Relaxed point defects in Sr2NbO3N (Cmcm)

Each is one defect in a periodic cell, named by the atoms that it adds and removes. Nearby atoms may have rearranged, and its site needn't be the most stable one. Unless it was free, the lattice is the bulk crystal's, which may come from another functional.

One interstitial N atom (N13Nb12O36Sr24, charge +2, atomic moments summing to 0.7 μB), loosely relaxed in r2SCAN:
85
Lattice="0 0 11.4474 6.2474 -8.6896 5.7237 6.2474 8.6896 5.7237" pbc="T T T"
O 0.13 -0.034 2.924
O 4.232 4.298 4.033
O 4.26 -1.41 4.053
Sr 4.471 1.541 4.221
Sr 1.828 -1.254 4.334
O 2.022 1.461 4.416
O 6.069 -3.038 5.646
N 5.305 -5.789 5.709
N 6.205 -0.013 5.738
O 6.069 2.909 5.719
N 6.168 5.832 5.706
O 2.074 -1.285 6.882
Sr 1.85 1.394 7.007
Sr 4.439 -1.423 7.234
Nb 6.276 1.354 7.188
Sr 4.465 4.252 7.229
Nb 6.304 7.13 7.158
Nb 6.196 -4.263 7.298
O 4.246 1.48 7.405
O 4.26 -3.873 7.624
N 6.176 -5.861 8.463
O 6.621 -2.893 8.568
O 0.399 0.022 8.614
N 6.501 -0.006 8.576
O 6.361 2.888 8.595
N 6.436 5.799 8.568
O 4.259 4.267 9.813
O 4.322 -1.531 9.856
Sr 10.682 -1.425 9.939
Nb 6.222 -7.119 10.006
Sr 4.432 1.621 10.018
Nb 6.291 4.45 9.998
Sr 4.416 -4.141 10.095
Sr 1.884 -1.447 10.086
Nb 6.35 -1.28 10.067
Sr 8.189 1.639 10.098
O 8.284 4.25 10.113
Sr 8.095 -4.272 10.157
O 8.332 -1.632 10.282
O 1.89 1.722 10.369
N 6.109 -5.778 11.444
O 6.206 -2.896 11.435
N 6.233 0.044 11.441
O 6.158 2.913 11.444
N 6.175 5.786 11.448
O 12.332 0.172 11.528
N 10.358 2.961 11.457
O 2.039 -1.226 12.62
O 8.268 -4.34 12.747
Sr 8.08 -1.635 12.831
O 8.303 1.627 12.762
Sr 8.188 4.221 12.8
Nb 6.327 7.104 12.83
Nb 6.223 -4.438 12.884
O 4.204 -4.065 12.923
Sr 4.473 -1.438 12.875
Sr 1.819 1.398 12.879
Nb 6.321 1.373 12.906
Sr 4.435 4.183 12.886
O 10.495 -1.424 13.11
O 4.275 1.517 13.063
Sr 10.59 1.034 13.19
O 6.379 -2.838 14.248
N 6.486 0.023 14.321
O 6.365 2.934 14.295
N 6.452 5.822 14.311
N 6.166 -5.702 14.422
Sr 4.338 -3.877 15.412
Nb 6.205 -7.292 15.601
Sr 8.062 -4.284 15.746
Sr 10.712 -1.408 15.733
Nb 6.325 -1.308 15.739
O 10.451 1.203 15.686
Nb 6.245 4.464 15.715
Sr 8.054 1.641 15.824
O 8.294 -1.675 16.001
O 8.268 4.224 15.959
O 12.46 0.035 17.188
O 8.143 -4.537 18.276
O 8.279 1.651 18.377
Sr 8.139 -1.47 18.53
Sr 10.661 1.29 18.532
Sr 8.049 4.213 18.523
O 10.561 -1.29 18.778
O 10.509 1.017 21.016

One interstitial Sr atom (N12Nb12O36Sr25, charge +2), loosely relaxed in r2SCAN:
85
Lattice="0 0 11.4474 6.2474 -8.6896 5.7237 6.2474 8.6896 5.7237" pbc="T T T"
O 2.101 1.278 4.022
O 4.263 -1.52 4.334
Sr 1.854 -1.323 4.26
Sr 4.465 1.573 4.27
O 4.178 4.185 4.492
O 6.264 -8.661 5.825
N 5.834 -5.808 5.759
O 0.22 0.041 5.826
Sr 4.43 -1.589 7.041
O 4.174 1.63 7.028
Nb 6.164 -4.465 7.123
Nb 6.148 1.344 7.087
O 4.115 -4.118 7.222
Sr 4.47 4.252 7.189
Nb 6.342 7.095 7.188
Sr 1.813 1.304 7.326
O 2.023 -1.399 7.472
N 6.046 -0.051 8.54
N 6.213 -5.82 8.595
O 6.17 -2.927 8.571
N 6.294 5.741 8.645
O 6.205 2.824 8.66
O 6.248 8.571 8.738
Sr 7.959 1.222 9.622
O 8.434 4.244 9.734
O 8.264 -1.492 9.753
Sr 8.061 -4.183 9.86
Nb 6.391 -7.132 10.04
Nb 6.196 -1.373 9.966
O 10.358 1.22 9.998
Nb 6.385 4.416 10.039
Sr 4.454 -4.249 10.084
Sr 1.793 -1.319 10.064
Sr 10.678 -1.297 10.131
O 1.962 1.425 10.093
Sr 4.426 1.574 10.062
O 4.23 -1.643 10.256
O 4.362 4.137 10.265
O 6.468 -2.918 11.411
N 6.379 0.021 11.418
N 6.532 -5.795 11.474
O 6.835 2.923 11.506
Sr 9.418 2.888 11.478
N 6.4 5.787 11.518
O 4.361 1.692 12.649
Nb 6.402 -4.436 12.836
O 4.336 -4.21 12.769
Sr 4.502 -1.527 12.809
Nb 6.372 1.382 12.82
Sr 4.447 4.235 12.82
Sr 8.102 -1.536 12.913
O 10.522 -1.414 12.897
Sr 1.876 1.362 12.854
Nb 6.21 7.175 12.89
O 2.081 -1.263 12.957
O 8.349 -4.173 13.187
Sr 10.833 1.037 13.226
O 8.432 1.451 13.173
Sr 7.962 4.597 13.292
O 6.263 -2.782 14.221
N 6.252 0.068 14.304
O 6.216 2.956 14.318
N 6.214 -5.752 14.359
N 6.057 5.854 14.409
Sr 4.575 -3.954 15.407
O 8.309 -1.594 15.73
Nb 6.314 -1.283 15.679
O 8.251 4.276 15.738
Nb 6.165 -7.111 15.752
Sr 8.119 -4.224 15.769
Sr 10.741 -1.385 15.81
Sr 8.096 1.622 15.75
Nb 6.146 4.464 15.785
O 10.575 1.311 15.894
O 6.263 -2.935 17.131
N 6.272 0.007 17.16
O 6.293 2.906 17.208
N 6.327 5.774 17.242
O 10.48 -1.273 18.403
Sr 10.705 1.352 18.542
O 8.215 -4.341 18.564
Sr 8.038 -1.557 18.552
O 8.246 1.5 18.636
Sr 8.109 4.167 18.591
O 12.411 0.025 20.102

One interstitial Nb atom (N12Nb13O36Sr24, charge +5), loosely relaxed in r2SCAN:
85
Lattice="0 0 11.4474 6.2474 -8.6896 5.7237 6.2474 8.6896 5.7237" pbc="T T T"
O 0.163 -0.116 2.969
O 4.323 -1.309 4.032
O 4.183 4.142 4.123
Sr 4.423 1.537 4.232
Sr 1.85 -1.213 4.433
O 2.002 1.438 4.358
N 5.653 -5.803 5.734
O 6.164 2.896 5.722
O 0.037 0.038 5.807
N 6.177 5.741 5.795
O 3.986 -4.201 6.887
Nb 6.244 -4.446 7.125
Sr 4.434 -1.565 7.076
Nb 6.151 1.326 7.089
Sr 1.782 1.397 7.137
Sr 4.425 4.256 7.212
O 1.998 -1.239 7.323
O 4.18 1.65 7.318
Nb 6.421 7.026 7.254
N 6.118 -5.835 8.536
O 6.088 -2.983 8.476
N 6.152 -0.075 8.497
O 6.295 2.908 8.644
N 6.758 5.703 8.67
Sr 7.87 1.332 9.727
O 8.242 -1.653 9.847
Sr 4.398 1.487 9.925
O 4.291 4.477 9.909
Nb 6.238 -7.125 10.043
Sr 8.031 -4.291 10.029
Nb 6.215 -1.371 9.992
Nb 6.205 4.418 10.047
Sr 4.414 -4.18 10.074
O 4.214 -1.545 10.075
Sr 1.773 -1.374 10.055
Sr 10.681 -1.33 10.074
O 10.236 1.321 10.243
O 1.931 1.594 10.233
O 8.659 3.804 10.252
O 6.287 -2.939 11.361
N 6.371 0.014 11.39
O 6.207 2.892 11.443
Nb 9.832 2.897 11.438
N 6.12 -5.796 11.452
O 12.411 0.021 11.521
N 6.376 5.775 11.503
O 2.062 -1.234 12.624
O 8.664 1.985 12.62
Sr 8.099 -1.683 12.724
Nb 6.24 -4.458 12.847
O 8.252 -4.331 12.818
Sr 4.447 -1.476 12.773
Nb 6.202 1.376 12.844
O 4.233 -4.047 12.87
Sr 1.806 1.306 12.909
Nb 6.224 7.164 12.898
O 4.29 1.312 12.988
Sr 4.399 4.31 12.964
O 10.571 -1.584 13.146
Sr 7.881 4.46 13.166
Sr 10.778 0.818 13.253
O 6.41 -2.774 14.2
N 6.767 0.091 14.22
O 6.299 2.885 14.243
N 6.125 -5.739 14.37
N 6.16 5.866 14.395
Sr 4.529 -3.707 15.368
Nb 6.428 -1.23 15.633
Sr 8.058 -4.199 15.705
Nb 6.246 -7.135 15.764
Sr 10.698 -1.418 15.842
O 10.48 1.151 15.752
Sr 8.082 1.678 15.821
O 8.221 4.258 15.75
Nb 6.153 4.468 15.8
O 8.313 -1.658 15.999
O 6.173 -2.924 17.091
N 6.174 0.052 17.097
O 8.176 -4.493 18.391
Sr 8.082 4.113 18.523
Sr 8.023 -1.517 18.563
O 10.466 -1.355 18.561
Sr 10.663 1.285 18.55
O 8.22 1.526 18.588
O 12.348 0.09 20.139

O in place of one Sr atom (N12Nb12O37Sr23, charge -2), loosely relaxed in r2SCAN:
84
Lattice="0 0 11.4474 6.2474 -8.6896 5.7237 6.2474 8.6896 5.7237" pbc="T T T"
O 0.111 -0.11 2.95
O 4.236 -1.491 3.994
O 4.179 4.044 3.994
Sr 4.415 -4.163 4.156
Sr 4.381 1.494 4.153
Sr 1.812 -1.388 4.397
O 2.062 1.153 4.729
N 6.131 0.001 5.707
O 6.065 2.857 5.687
N 5.939 5.781 5.695
O 5.997 -2.877 5.756
O 2.02 -1.483 6.97
Nb 6.341 -4.461 7.092
Sr 1.832 1.249 7.25
Nb 6.263 1.343 7.194
Sr 4.443 4.164 7.248
Nb 6.262 7.193 7.211
Sr 4.464 -1.559 7.26
O 4.299 -4.451 7.434
O 4.253 1.523 7.433
O 6.874 -6.358 7.495
O 6.424 2.907 8.548
N 6.217 5.757 8.537
O 6.316 -2.892 8.556
O 0.106 -0.084 8.565
N 6.435 -0.007 8.573
N 6.584 -5.75 8.749
O 10.468 1.287 9.746
O 4.216 -1.48 9.85
O 4.196 4.065 9.818
O 1.993 1.361 9.872
Sr 4.451 -4.242 9.962
Nb 6.282 -1.35 10.041
Sr 10.676 -1.261 9.98
Nb 6.194 4.457 10.039
Nb 6.356 -7.197 10.142
Sr 8.089 -4.184 10.121
Sr 1.77 -1.343 10.097
Sr 4.403 1.508 10.071
Sr 8.079 1.629 10.074
O 8.301 -1.667 10.178
O 8.254 4.351 10.187
N 6.127 -5.767 11.368
O 6.109 -2.89 11.415
N 6.267 -0.012 11.427
O 12.383 -0.016 11.394
O 6.176 2.89 11.409
N 6.007 5.795 11.407
O 1.974 -1.702 12.617
O 8.367 1.665 12.602
O 8.283 -4.194 12.709
Sr 8.079 -1.607 12.81
Sr 8.083 4.238 12.833
Nb 6.231 -4.468 12.906
Sr 4.403 -1.501 12.882
Nb 6.353 1.338 12.916
Sr 4.379 4.072 12.912
Nb 6.187 7.09 12.934
O 4.209 -4.153 13.028
Sr 10.784 1.37 13.002
O 4.391 1.494 13.028
O 10.445 -1.216 13.052
N 6.285 -5.866 14.155
O 6.369 -2.915 14.306
N 6.547 -0.021 14.306
O 6.474 2.882 14.281
N 6.28 5.722 14.278
O 10.488 1.307 15.587
Sr 8.065 -4.254 15.728
Sr 10.663 -1.277 15.695
Nb 6.265 -7.125 15.807
Nb 6.271 -1.331 15.755
Sr 8.074 1.641 15.837
Nb 6.164 4.446 15.799
O 8.264 -1.689 15.981
O 8.237 4.295 15.969
N 6.055 -5.587 16.85
O 12.345 -0.032 17.22
O 8.266 -4.006 18.332
O 8.279 1.609 18.369
Sr 8.044 4.322 18.545
Sr 8.057 -1.554 18.555
Sr 10.688 1.306 18.658
O 10.429 -1.293 18.806

O in place of one Sr atom (N12Nb12O37Sr23, charge -4), relaxed in r2SCAN:
84
Lattice="0 0 11.4474 6.2474 -8.6896 5.7237 6.2474 8.6896 5.7237" pbc="T T T"
Sr 1.778 -1.297 4.223
Sr 4.364 1.499 4.246
Sr 4.466 -4.233 4.403
O 4.223 -1.461 4.363
O 4.23 4.088 4.542
O 2.053 1.122 4.558
O 0.054 -0.045 5.753
O 4.174 -4.069 6.827
O 4.257 1.568 6.918
Sr 4.464 -1.674 7.072
Sr 1.789 1.293 7.054
Nb 6.268 1.333 7.102
Sr 4.462 4.17 7.098
Nb 6.283 7.138 7.11
Nb 6.36 -4.659 7.334
O 2.018 -1.425 7.346
N 5.256 -5.826 8.533
N 6.149 -0.051 8.53
O 7.614 -5.769 8.607
O 6.167 -3.006 8.61
O 6.106 2.84 8.611
N 5.99 5.77 8.594
Nb 6.36 -6.996 9.744
O 2.028 1.294 9.685
O 8.307 -1.633 9.773
O 8.252 4.246 9.77
Sr 1.796 -1.335 9.899
Sr 8.071 1.629 9.9
Nb 6.293 -1.331 10.005
Sr 10.701 -1.283 10.022
Nb 6.198 4.446 9.988
Sr 4.408 -4.163 10.109
O 10.478 1.272 10.129
Sr 4.41 1.5 10.099
Sr 8.14 -4.128 10.188
O 4.232 -1.479 10.198
O 4.202 4.048 10.234
N 6.291 -5.743 11.343
O 0.108 -0.098 11.367
N 6.535 0.015 11.379
O 6.329 -2.823 11.488
O 6.449 2.901 11.45
N 6.309 5.757 11.455
O 4.364 1.485 12.64
O 4.206 -4.177 12.692
O 10.443 -1.32 12.688
Sr 10.663 1.23 12.705
Sr 4.342 4.045 12.816
Nb 6.199 7.147 12.816
Nb 6.216 -4.514 12.862
O 8.279 -4.226 12.933
Sr 4.426 -1.547 12.857
Nb 6.314 1.313 12.854
Sr 8.09 4.246 12.92
Sr 8.055 -1.644 12.968
O 2.004 -1.701 13.105
O 8.32 1.662 13.089
N 6.134 -5.842 14.262
O 6.132 -2.937 14.309
N 6.255 -0.061 14.25
O 12.411 -0.014 14.331
O 6.131 2.853 14.342
N 6.032 5.773 14.32
O 8.307 -1.683 15.536
O 8.251 4.301 15.557
Nb 6.278 -1.383 15.742
Sr 8.117 1.629 15.65
Nb 6.208 4.449 15.694
Nb 6.324 -7.142 15.771
Sr 8.049 -4.233 15.825
Sr 10.694 -1.227 15.776
O 10.434 1.185 16.035
N 6.277 -5.794 17.142
O 6.277 -2.863 17.143
N 6.442 0.021 17.113
O 6.44 2.912 17.211
N 6.272 5.767 17.184
O 8.309 -3.995 18.377
O 10.43 -1.307 18.454
Sr 10.712 1.297 18.469
Sr 8.042 -1.621 18.62
Sr 8.054 4.289 18.655
O 8.288 1.607 18.822
O 12.396 -0.047 20.022

O in place of one Sr atom (N12Nb12O37Sr23, charge -1, atomic moments summing to 0.8 μB), loosely relaxed in r2SCAN:
84
Lattice="0 0 11.4474 6.2474 -8.6896 5.7237 6.2474 8.6896 5.7237" pbc="T T T"
O 0.114 -0.08 2.93
O 4.231 -1.498 4.004
O 4.163 4.058 4
Sr 4.411 -4.169 4.16
Sr 4.362 1.495 4.153
Sr 1.824 -1.399 4.376
O 2.023 1.183 4.71
N 5.997 -5.64 5.495
N 6.13 -0.01 5.712
O 6.059 2.849 5.683
N 5.936 5.774 5.701
O 5.968 -2.89 5.767
Nb 6.369 -4.431 7.035
O 2.004 -1.424 6.954
Nb 6.262 1.338 7.195
Nb 6.261 7.183 7.223
Sr 4.45 -1.543 7.26
Sr 1.839 1.282 7.257
Sr 4.438 4.158 7.254
O 4.25 1.507 7.424
O 7.304 -6.308 7.521
O 4.317 -4.486 7.482
O 6.415 2.906 8.547
N 6.696 -5.855 8.605
O 6.334 -2.932 8.575
O 0.111 -0.049 8.558
N 6.441 -0.015 8.574
N 6.22 5.772 8.553
O 10.458 1.266 9.798
O 4.199 4.08 9.829
O 4.217 -1.496 9.853
O 1.99 1.406 9.89
Sr 4.421 -4.21 9.982
Nb 6.283 -1.355 10.039
Sr 10.659 -1.277 9.995
Sr 8.072 -4.187 10.14
Sr 1.778 -1.351 10.104
Sr 4.402 1.508 10.074
Sr 8.07 1.623 10.082
Nb 6.2 4.458 10.056
Nb 6.303 -7.263 10.186
O 8.294 -1.685 10.194
O 8.254 4.345 10.19
N 6.127 -5.753 11.333
O 6.111 -2.886 11.431
N 6.256 -0.015 11.427
O 12.401 -0.018 11.387
O 6.173 2.888 11.41
N 6.01 5.799 11.416
O 1.971 -1.695 12.628
O 8.355 1.661 12.622
O 8.274 -4.223 12.727
Sr 8.07 -1.606 12.816
Nb 6.21 -4.469 12.905
Sr 4.39 -1.495 12.88
Nb 6.331 1.339 12.908
Sr 10.751 1.376 12.944
Sr 4.362 4.078 12.904
Sr 8.102 4.221 12.861
O 4.197 -4.168 13.01
O 10.444 -1.209 13.042
O 4.368 1.488 13.009
Nb 6.192 7.076 12.96
N 6.258 -5.85 14.189
O 6.354 -2.924 14.305
N 6.525 -0.014 14.308
O 6.442 2.884 14.278
N 6.3 5.736 14.293
O 10.526 1.398 15.481
Sr 8.075 -4.261 15.684
Nb 6.265 -1.316 15.741
Sr 10.643 -1.323 15.668
Nb 6.269 -7.146 15.82
Sr 8.074 1.653 15.805
Nb 6.148 4.438 15.811
O 8.255 -1.696 15.963
O 8.222 4.288 15.961
O 12.283 -0.026 17.2
O 8.278 -3.945 18.273
O 8.279 1.605 18.357
Sr 8.039 4.313 18.549
Sr 8.068 -1.531 18.554
Sr 10.669 1.306 18.725
O 10.44 -1.279 18.823

O in place of one Sr atom (N12Nb12O37Sr23, charge -3, atomic moments summing to 0.8 μB), loosely relaxed in r2SCAN:
84
Lattice="0 0 11.4474 6.2474 -8.6896 5.7237 6.2474 8.6896 5.7237" pbc="T T T"
Sr 1.786 -1.326 4.223
Sr 4.374 1.497 4.257
Sr 4.462 -4.231 4.376
O 4.226 -1.479 4.371
O 4.214 4.082 4.497
O 2.034 1.127 4.56
O 0.042 -0.029 5.732
O 4.212 -4.108 6.868
O 4.255 1.56 6.916
Sr 4.463 -1.643 7.078
Sr 1.797 1.285 7.078
Nb 6.265 1.337 7.11
Sr 4.456 4.168 7.078
Nb 6.285 7.134 7.114
Nb 6.331 -4.572 7.238
O 2.014 -1.419 7.328
N 6.156 -0.042 8.538
N 5.351 -5.807 8.553
O 7.426 -5.808 8.571
O 6.16 -2.981 8.608
O 6.108 2.843 8.606
N 5.983 5.761 8.584
O 2.03 1.29 9.682
Nb 6.335 -7.079 9.848
O 8.307 -1.643 9.771
O 8.253 4.262 9.775
Sr 1.799 -1.343 9.9
Sr 8.076 1.632 9.902
Nb 6.3 -1.326 10.009
Sr 10.699 -1.288 10.031
Nb 6.196 4.443 9.983
Sr 8.109 -4.151 10.147
Sr 4.421 -4.133 10.133
O 10.482 1.271 10.134
Sr 4.412 1.498 10.114
O 4.238 -1.478 10.204
O 4.203 4.048 10.242
N 6.296 -5.759 11.364
O 0.114 -0.093 11.368
N 6.55 0.014 11.392
N 6.3 5.768 11.442
O 6.333 -2.84 11.476
O 6.456 2.905 11.455
O 4.21 -4.178 12.701
O 10.446 -1.307 12.688
Sr 10.695 1.222 12.706
O 4.379 1.493 12.658
Sr 4.353 4.058 12.811
Nb 6.194 7.139 12.82
Nb 6.223 -4.508 12.877
O 8.278 -4.224 12.946
Sr 4.428 -1.538 12.858
Nb 6.329 1.321 12.857
Sr 8.088 4.253 12.916
Sr 8.062 -1.644 12.962
O 2.003 -1.715 13.099
O 8.343 1.674 13.107
N 6.134 -5.842 14.266
O 6.135 -2.938 14.313
N 6.263 -0.056 14.264
O 12.41 -0.041 14.336
O 6.148 2.856 14.34
N 6.036 5.772 14.305
O 8.302 -1.69 15.551
O 8.258 4.304 15.551
Nb 6.279 -1.371 15.738
Sr 8.108 1.63 15.664
Nb 6.206 4.448 15.693
Nb 6.329 -7.155 15.769
Sr 8.059 -4.233 15.797
Sr 10.689 -1.259 15.771
O 10.469 1.214 15.992
N 6.278 -5.777 17.12
N 6.434 0.013 17.123
O 6.269 -2.878 17.162
O 6.424 2.908 17.197
N 6.259 5.765 17.173
O 8.285 -3.994 18.403
O 10.431 -1.296 18.44
Sr 10.711 1.304 18.493
Sr 8.047 -1.594 18.622
Sr 8.052 4.286 18.648
O 8.289 1.609 18.804
O 12.392 -0.04 20.011

O in place of one Nb atom (N12Nb11O37Sr24, charge -1), loosely relaxed in r2SCAN:
84
Lattice="0 0 11.4474 6.2474 -8.6896 5.7237 6.2474 8.6896 5.7237" pbc="T T T"
O 2.01 1.48 4.053
O 4.197 -1.555 4.25
Sr 1.811 -1.359 4.268
Sr 4.462 1.575 4.273
O 4.23 4.241 4.304
Sr 4.445 -4.218 4.611
O 6.249 2.918 5.727
N 6.255 5.785 5.734
N 6.238 -5.839 6.003
O 3.887 -4.102 7.13
O 4.219 1.651 7.137
O 6.194 -5.183 7.15
Sr 4.466 -1.78 7.159
O 1.981 -1.1 7.157
Nb 6.245 1.32 7.161
Sr 1.827 1.442 7.168
Sr 4.428 4.215 7.161
Nb 6.251 7.135 7.16
N 6.236 -5.833 8.291
N 6.235 0.025 8.601
O 6.24 2.907 8.585
N 6.248 5.786 8.576
O 6.247 8.626 8.61
O 6.241 -2.856 8.677
Sr 4.449 -4.226 9.737
Sr 8.049 -4.234 9.704
Nb 6.247 -7.159 10.038
O 8.302 -1.563 10.036
Sr 1.811 -1.351 10.041
Nb 6.251 -1.39 9.971
Sr 10.686 -1.359 10.039
Sr 8.03 1.566 10.041
O 4.231 4.242 9.988
O 8.271 4.226 9.966
Nb 6.252 4.435 9.995
O 4.196 -1.56 10.071
Sr 4.467 1.569 10.051
O 10.478 1.433 10.222
O 2.01 1.454 10.216
O 6.254 -8.569 11.377
N 6.246 -5.777 11.366
O 6.252 2.885 11.4
N 6.263 5.85 11.438
O 6.257 -2.894 11.488
N 6.262 -0.016 11.45
O 4.231 -4.309 12.835
Nb 6.248 -4.395 12.885
O 8.263 -4.324 12.863
Sr 4.461 -1.612 12.875
Sr 8.036 -1.618 12.882
O 2.043 -1.305 12.882
O 10.454 -1.314 12.873
Sr 1.866 1.268 12.877
Nb 6.252 1.26 12.882
Sr 10.629 1.252 12.88
O 4.233 1.569 12.862
O 8.27 1.58 12.875
Sr 7.934 4.148 12.896
Sr 4.566 4.155 12.888
Nb 6.256 7.135 12.882
O 6.242 -2.903 14.261
N 6.254 -0.029 14.293
N 6.255 5.853 14.32
O 6.246 -8.571 14.378
N 6.234 -5.777 14.384
O 6.244 2.869 14.363
O 10.484 1.464 15.512
Nb 6.242 -7.158 15.725
O 8.301 -1.566 15.696
Sr 10.687 -1.367 15.723
Sr 8.033 1.573 15.718
Nb 6.249 -1.38 15.796
O 8.269 4.226 15.75
Nb 6.251 4.436 15.772
Sr 8.051 -4.228 16.072
O 6.248 -2.853 17.077
N 6.249 0.033 17.147
O 6.25 8.63 17.147
O 8.604 -4.115 18.591
Sr 8.033 -1.787 18.608
O 10.525 -1.116 18.591
Sr 10.667 1.428 18.612
O 8.273 1.648 18.6
Sr 8.069 4.212 18.611

O in place of one Nb atom (N12Nb11O37Sr24, charge -3), loosely relaxed in r2SCAN:
84
Lattice="0 0 11.4474 6.2474 -8.6896 5.7237 6.2474 8.6896 5.7237" pbc="T T T"
O 0.155 -0.056 2.869
O 4.23 -1.491 4.074
O 4.265 4.206 4.129
Sr 4.469 1.557 4.257
Sr 1.796 -1.285 4.351
O 2.016 1.396 4.411
Sr 4.429 -4.22 4.516
N 6.159 0.046 5.682
O 6.133 2.921 5.723
N 6.112 5.794 5.723
N 6.202 -5.94 5.934
O 1.966 -1.127 6.894
Sr 1.789 1.403 7.03
O 6.101 -5.217 7.143
Sr 4.444 -1.697 7.143
O 3.775 -3.934 7.249
Nb 6.276 1.321 7.152
Sr 4.404 4.2 7.151
Nb 6.254 7.143 7.153
O 4.229 1.599 7.314
N 6.257 -5.939 8.351
N 6.425 0.02 8.582
O 0.149 0.105 8.626
O 6.345 2.915 8.558
N 6.362 5.787 8.554
O 6.338 -2.871 8.694
Sr 4.437 -4.185 9.567
O 4.187 4.237 9.716
Sr 8.047 -4.274 9.804
O 4.201 -1.456 9.764
Nb 6.182 -7.079 9.927
O 10.461 1.355 9.885
Sr 4.451 1.526 9.924
Nb 6.234 -1.389 9.969
Sr 10.69 -1.297 9.952
Sr 8.031 1.598 10.049
Nb 6.176 4.46 9.99
Sr 1.815 -1.282 10.065
O 8.213 4.214 10.144
O 8.29 -1.615 10.219
O 2.08 1.274 10.3
N 6.018 -5.739 11.36
O 12.359 -0.063 11.415
N 6.132 -0.005 11.442
O 6.046 2.887 11.379
N 6.093 5.853 11.425
O 6.018 -2.856 11.49
O 8.23 -4.276 12.52
O 8.272 1.644 12.571
O 2.042 -1.313 12.671
Sr 7.89 4.2 12.744
Sr 8.046 -1.652 12.759
Nb 6.215 -4.435 12.871
Sr 1.885 1.328 12.864
Nb 6.287 1.265 12.882
Sr 10.62 1.268 12.867
Nb 6.239 7.182 12.877
Sr 4.461 -1.577 12.976
Sr 4.59 4.166 12.999
O 10.456 -1.302 13.064
O 4.267 1.503 13.163
O 4.236 -4.228 13.256
O 6.446 -2.859 14.255
N 6.522 -0.019 14.281
O 6.421 2.885 14.348
N 6.387 5.853 14.301
N 6.414 -5.751 14.371
O 10.401 1.255 15.41
Sr 10.673 -1.284 15.673
Nb 6.291 -7.084 15.815
Nb 6.31 -1.385 15.779
Sr 8.059 1.587 15.824
Nb 6.293 4.461 15.77
O 8.323 -1.579 16.004
O 8.295 4.249 16.003
Sr 8.041 -4.239 16.125
O 6.148 -2.858 17.053
O 12.311 0.114 17.106
O 8.288 1.684 18.413
O 8.648 -4.161 18.487
Sr 8.035 -1.85 18.592
Sr 8.09 4.235 18.597
Sr 10.688 1.372 18.718
O 10.495 -1.176 18.838

O in place of one Nb atom (N12Nb11O37Sr24, charge -5), loosely relaxed in r2SCAN:
84
Lattice="0 0 11.4474 6.2474 -8.6896 5.7237 6.2474 8.6896 5.7237" pbc="T T T"
O 0.198 -0.13 2.972
O 4.257 -1.539 3.916
O 4.213 4.048 4.074
Sr 4.495 1.538 4.215
Sr 1.845 -1.429 4.333
O 2.175 1.108 4.541
N 5.754 -5.746 5.479
N 6.147 0.038 5.693
N 5.802 5.865 5.741
O 6.083 2.914 5.762
O 4.785 -5.06 6.091
O 2.048 -1.543 6.928
Sr 1.891 1.161 7.059
Nb 6.242 1.311 7.146
Nb 6.093 7.21 7.139
Sr 4.463 -2.551 7.232
Sr 4.424 4.157 7.214
O 4.245 1.642 7.412
O 3.546 -4.498 8.191
N 6.591 -6.019 8.502
N 6.152 5.781 8.547
O 0.266 -0.007 8.623
N 6.447 0.066 8.622
O 6.415 2.908 8.604
O 6.307 -2.832 8.675
Sr 8.039 -4.226 9.596
O 4.164 4.092 9.791
Sr 10.687 -1.16 9.877
Nb 6.418 -7.106 9.954
O 4.204 -1.48 9.95
Nb 6.247 -1.359 9.958
Sr 4.454 1.53 9.973
Sr 8.102 1.595 10.033
Nb 6.138 4.473 9.967
Sr 1.804 -1.402 10.101
O 8.251 4.441 10.051
O 8.306 -1.446 10.184
Sr 4.439 -4.293 10.25
O 2.086 1.373 10.393
N 6.402 -5.736 11.389
O 6.143 2.9 11.396
N 6 5.801 11.442
O 6.181 -2.818 11.465
N 6.103 0.01 11.47
O 12.392 0.033 11.462
O 8.427 -3.989 12.549
O 8.29 1.586 12.55
O 1.964 -1.467 12.692
Sr 7.916 4.217 12.722
Nb 6.553 -4.44 12.82
Sr 4.481 -1.593 12.837
Sr 8.1 -1.49 12.765
O 4.303 -4.343 12.912
Sr 1.84 1.258 12.859
Nb 6.303 1.302 12.859
Nb 6.233 7.14 12.857
Sr 4.566 4.148 12.977
O 4.261 1.575 13.123
O 10.423 -1.033 13.199
Sr 10.661 1.735 13.152
N 6.658 -5.774 14.228
O 6.416 -2.836 14.214
N 6.516 0.056 14.31
O 6.491 2.94 14.357
N 6.276 5.818 14.353
Sr 4.501 -4.163 15.363
Nb 6.305 -7.065 15.734
Nb 6.281 -1.355 15.746
Sr 10.699 -1.189 15.738
O 10.538 1.4 15.73
Sr 8.079 1.687 15.825
Nb 6.189 4.498 15.802
O 8.322 -1.544 15.934
Sr 8.03 -4.231 16.187
O 8.132 4.451 16.268
O 6.176 -2.837 17.008
O 12.463 -0.016 17.256
O 8.274 1.673 18.374
O 8.645 -3.972 18.506
Sr 8.031 -1.677 18.545
Sr 10.75 1.442 18.541
Sr 8.04 4.292 18.668
O 10.485 -1.144 18.794
O 10.495 1.345 21.023
